Relaxed point defects in ZnO (Fm-3m)

Each is one defect in a periodic cell, named by the atoms that it adds and removes. Nearby atoms may have rearranged, and its site needn't be the most stable one. Unless it was free, the lattice is the bulk crystal's, which may come from another functional.

One interstitial Cl atom (ClO36Zn36, charge -1), loosely relaxed in r2SCAN:
73
Lattice="0 -4.2675 8.5349 8.5349 0 4.2675 -4.2675 8.5349 0" pbc="T T T"
O -0.007 4.402 2.018
O -0.016 -0.039 2.14
Zn 2.152 0.043 2.109
Zn 0.022 2.118 2.096
O 2.239 2.142 2.072
Zn -2.116 4.31 2.112
O -2.142 6.418 2.126
Zn 0.006 6.429 2.123
Zn 2.117 4.24 2.173
O 0.036 8.501 2.165
O 0.309 2.482 3.934
Zn 0.17 -0.207 4.079
O 2.136 -0.025 4.207
Zn 4.259 -0.007 4.24
Zn 2.186 2.163 4.217
O -2.15 4.285 4.221
O 2.237 4.337 4.242
O 0.006 6.37 4.23
O 6.366 -0.008 4.299
O 4.263 2.139 4.25
Zn 6.411 2.085 4.299
Zn 0.035 4.336 4.256
Zn 4.256 4.293 4.304
O 6.377 4.263 4.297
Zn -2.087 6.369 4.272
Zn 2.134 6.402 4.265
O 4.202 6.427 4.363
Cl -1.041 1.037 5.357
O 4.152 0.007 6.267
Zn 6.395 -0.035 6.335
O 2.109 6.3 6.331
O 2.242 -2.256 6.366
Zn 0.004 -2.197 6.422
Zn 4.307 -2.118 6.429
Zn 2.189 -0.023 6.402
Zn 4.247 2.117 6.358
O 6.36 2.149 6.383
O 2.162 2.158 6.404
O 4.287 4.247 6.419
Zn -2.119 4.31 6.42
O 0.036 4.268 6.38
Zn 2.175 4.282 6.371
Zn 4.241 6.361 6.383
Zn 0.196 2.327 6.565
O -2.475 2.472 6.708
O 0.36 -0.366 6.762
O 6.064 -0.313 8.19
Zn 6.229 2.304 8.363
O 4.203 -2.24 8.526
Zn 6.352 -2.189 8.505
Zn 2.109 -2.111 8.512
Zn 4.228 -0.023 8.548
O 0.024 2.193 8.533
O 4.25 2.175 8.517
Zn -4.24 4.227 8.519
O 2.117 4.272 8.526
O 4.27 6.367 8.508
Zn 0.022 -0.002 8.592
O 2.256 0.032 8.643
Zn 2.165 2.126 8.58
Zn -2.161 2.184 8.585
O -2.14 4.329 8.64
Zn -0.043 4.292 8.552
Zn 4.226 4.286 8.552
O -0.03 -2.247 8.659
Zn 4.244 -2.152 10.625
O 6.342 -2.139 10.693
O 4.274 0.016 10.704
Zn 4.203 2.141 10.7
O 2.166 2.166 10.674
Zn 2.109 4.275 10.674
O 4.135 4.379 10.661
Zn 6.215 -0.174 10.868

One interstitial Cl atom (ClO36Zn36, charge +1), loosely relaxed in r2SCAN:
73
Lattice="0 -4.2675 8.5349 8.5349 0 4.2675 -4.2675 8.5349 0" pbc="T T T"
Zn 1.66 -0.435 2.066
Cl 3.153 1.112 2.147
Zn -2.165 4.238 2.141
O -0.049 4.296 2.136
O -2.12 6.287 2.114
Zn -0.018 6.331 2.132
O -0.147 0.058 2.161
Zn -0.104 2.159 2.155
O 1.87 2.407 2.244
Zn -0.025 0.025 4.306
O 2.084 -0.039 4.347
Zn 4.247 0.012 4.323
O 6.374 0.026 4.265
O -0.037 2.143 4.327
Zn 6.423 2.137 4.313
O 4.314 2.197 4.331
O -2.149 4.277 4.28
Zn -0.017 4.275 4.272
O 2.115 4.315 4.319
Zn 4.236 4.31 4.308
Zn -2.135 6.384 4.297
O -0.022 6.423 4.281
Zn 2.099 6.434 4.258
O 4.259 6.44 4.323
Zn 2.101 2.173 4.359
Zn 0.041 -2.114 6.383
O 2.116 -2.145 6.397
Zn 4.254 -2.129 6.391
O 0.017 0.001 6.42
Zn 2.126 0.017 6.407
O 4.262 0.03 6.398
Zn 6.34 0.006 6.414
O 2.126 2.15 6.412
O -2.156 2.161 6.396
Zn 0.008 2.162 6.41
Zn 4.246 2.157 6.408
O 6.385 2.15 6.43
Zn -2.136 4.266 6.388
O -0.021 4.279 6.404
Zn 2.094 4.273 6.405
O 4.259 4.265 6.407
Zn 4.11 6.287 6.398
O 2.092 6.428 6.388
O 0.011 -2.132 8.539
Zn 2.125 -2.115 8.452
O 4.289 -2.07 8.466
Zn 6.407 -2.128 8.488
Zn 0.01 -0.006 8.549
O 2.131 -0.001 8.519
Zn 4.238 0.05 8.497
Zn -2.135 2.106 8.483
O -0.011 2.122 8.499
Zn 2.123 2.156 8.532
O 4.253 2.15 8.521
Zn 6.377 2.152 8.545
O -2.203 4.231 8.472
Zn 0.003 4.261 8.469
O 2.135 4.29 8.491
Zn 4.262 4.274 8.524
O 4.266 6.422 8.475
O 6.371 0.002 8.598
O 6.528 -2.164 10.65
O 0.212 4.045 10.597
Zn 2.201 4.269 10.645
O 4.259 4.272 10.636
Zn 4.715 -1.68 10.677
Zn 2.123 0.11 10.67
O 4.225 0.13 10.692
Zn 6.532 0.139 10.673
O 2.153 2.142 10.665
Zn 4.272 2.178 10.665
Zn 8.479 -4.235 12.745
O 6.387 -0.011 12.752

One interstitial Cl atom (ClO36Zn36, atomic moments summing to 0.9 μB), loosely relaxed in r2SCAN:
73
Lattice="0 -4.2675 8.5349 8.5349 0 4.2675 -4.2675 8.5349 0" pbc="T T T"
O -2.136 4.297 0.018
O -0.025 -0.058 2.045
Zn 2.161 0.01 2.053
Zn -0.024 2.138 2.112
O 2.142 2.107 2.119
Zn -2.152 4.278 2.142
O -0.016 4.373 2.093
O -2.158 6.429 2.12
Zn -0.021 6.444 2.129
Zn 2.093 4.267 2.168
Zn 0.168 -0.204 3.925
O 0.012 2.363 4.05
O 2.133 -0.002 4.237
Zn 4.264 0.021 4.225
Zn 2.073 2.161 4.234
O 4.252 2.155 4.239
O -2.178 4.291 4.209
Zn -0.023 4.336 4.235
O 0.002 6.409 4.227
Zn 2.116 6.419 4.248
O 6.36 -0.003 4.258
Zn -2.127 2.128 4.269
Zn 6.403 2.099 4.292
O 2.133 4.299 4.262
Zn 4.199 4.265 4.303
Zn -2.098 6.369 4.27
O 4.238 6.406 4.262
Cl -0.592 0.605 5.787
O 4.23 0.013 6.298
Zn 6.371 0.024 6.337
Zn 4.267 6.359 6.325
Zn -0.041 -2.281 6.378
O 2.278 -2.279 6.361
Zn 4.3 -2.094 6.4
Zn 2.279 0.02 6.363
O 2.16 2.132 6.369
Zn 4.276 2.152 6.387
O 6.344 2.174 6.374
O -2.357 2.338 6.413
Zn -2.141 4.284 6.375
Zn 2.173 4.34 6.398
O 4.248 4.286 6.379
O 0.053 4.355 6.376
O 2.128 6.405 6.37
Zn 0.197 2.475 6.569
O 0.579 -0.583 6.984
O 6.187 -0.014 8.318
Zn 2.085 -2.086 8.487
Zn 6.366 -2.077 8.505
Zn 4.247 0.024 8.527
Zn -2.161 2.167 8.477
O -0.001 2.163 8.532
O 4.244 2.191 8.491
O -2.109 4.277 8.542
O 2.105 4.279 8.509
Zn 4.255 4.256 8.514
O 4.234 6.373 8.533
O 4.252 -2.142 8.557
Zn 2.165 2.13 8.57
Zn -0.011 4.349 8.559
O -0.037 -2.284 8.676
Zn -0.027 0.042 8.678
O 2.277 0.038 8.682
Zn 4.2 2.164 10.644
Zn 2.093 4.272 10.646
Zn 4.19 -2.154 10.657
O 6.371 -2.125 10.667
O 4.183 0.02 10.727
O 2.126 2.174 10.67
O 0.003 4.267 10.667
O 4.165 4.302 10.653
Zn 6.073 -0.148 10.847
Zn 4.266 4.231 12.762
